Relaxed crystal structures

Y2MgGa2 (P4/mbm), relaxed in r2SCAN:
{"group": "P4/mbm", "cell": {"a": 7.407, "c": 4.252}, "sites": [["Y", "4g", 0.1743, 0.6743, 0], ["Mg", "2b", 0, 0, 0.5], ["Ga", "4h", 0.3775, 0.8775, 0.5]]}

Y2GaAs (Cmcm), relaxed in r2SCAN:
{"group": "Cmcm", "cell": {"a": 4.209, "b": 22.798, "c": 4.091}, "sites": [["Y", "4c", 0, 0.0649, 0.25], ["Y", "4c", 0, 0.314, 0.25], ["Ga", "4c", 0, 0.4644, 0.25], ["As", "4c", 0, 0.188, 0.25]]}

Y3GaSi3 (Imm2), relaxed in r2SCAN:
{"group": "Imm2", "cell": {"a": 3.889, "b": 4.241, "c": 17.817}, "sites": [["Y", "2a", 0, 0, 0], ["Y", "2a", 0, 0, 0.3701], ["Y", "2b", 0, 0.5, 0.6806], ["Ga", "2b", 0, 0.5, 0.2506], ["Si", "2a", 0, 0, 0.5366], ["Si", "2a", 0, 0, 0.8325], ["Si", "2b", 0, 0.5, 0.1173]]}

Y3GaSi3 (Cmcm), relaxed in r2SCAN:
{"group": "Cmcm", "cell": {"a": 4.115, "b": 10.485, "c": 13.505}, "sites": [["Y", "8f", 0, 0.304, 0.1002], ["Y", "4c", 0, 0.0132, 0.25], ["Si", "8f", 0, 0.5946, 0.1057], ["Si", "4c", 0, 0.7307, 0.25], ["Ga", "4a", 0, 0, 0]]}

YCoGa (Pnma), relaxed in PBEsol:
{"group": "Pnma", "cell": {"a": 6.967, "b": 4.362, "c": 6.732}, "sites": [["Y", "4c", 0.0237, 0.25, 0.1939], ["Co", "4c", 0.3484, 0.25, 0.937], ["Ga", "4c", 0.1941, 0.25, 0.6084]]}

Y3Cu2Ga (P-3m1), relaxed in r2SCAN:
{"group": "P-3m1", "cell": {"a": 4.961, "c": 12.134}, "sites": [["Y", "2c", 0, 0, 0.2438], ["Y", "2d", "1/3", "2/3", 0.0785], ["Y", "2d", "1/3", "2/3", 0.5842], ["Cu", "1a", 0, 0, 0], ["Cu", "1b", 0, 0, 0.5], ["Cu", "2d", "1/3", "2/3", 0.8327], ["Ga", "2d", "1/3", "2/3", 0.332]]}

Y3Cu2Ga (Cmcm), relaxed in r2SCAN:
{"group": "Cmcm", "cell": {"a": 3.712, "b": 11.019, "c": 13.092}, "sites": [["Y", "4c", 0, 0.1501, 0.25], ["Y", "8f", 0, 0.8625, 0.0762], ["Ga", "4c", 0, 0.4288, 0.25], ["Cu", "8f", 0, 0.5705, 0.0866]]}

Y3Cu2Ga (Cmcm), relaxed in r2SCAN:
{"group": "Cmcm", "cell": {"a": 3.891, "b": 31.68, "c": 4.344}, "sites": [["Y", "4c", 0, 0.0526, 0.25], ["Y", "4c", 0, 0.3752, 0.25], ["Y", "4c", 0, 0.7153, 0.25], ["Ga", "4c", 0, 0.4744, 0.25], ["Cu", "4c", 0, 0.1478, 0.25], ["Cu", "4c", 0, 0.8084, 0.25]]}

Y2GaP (Cmcm), relaxed in r2SCAN:
{"group": "Cmcm", "cell": {"a": 4.127, "b": 22.622, "c": 4.041}, "sites": [["Y", "4c", 0, 0.0677, 0.25], ["Y", "4c", 0, 0.3117, 0.25], ["Ga", "4c", 0, 0.4647, 0.25], ["P", "4c", 0, 0.1885, 0.25]]}
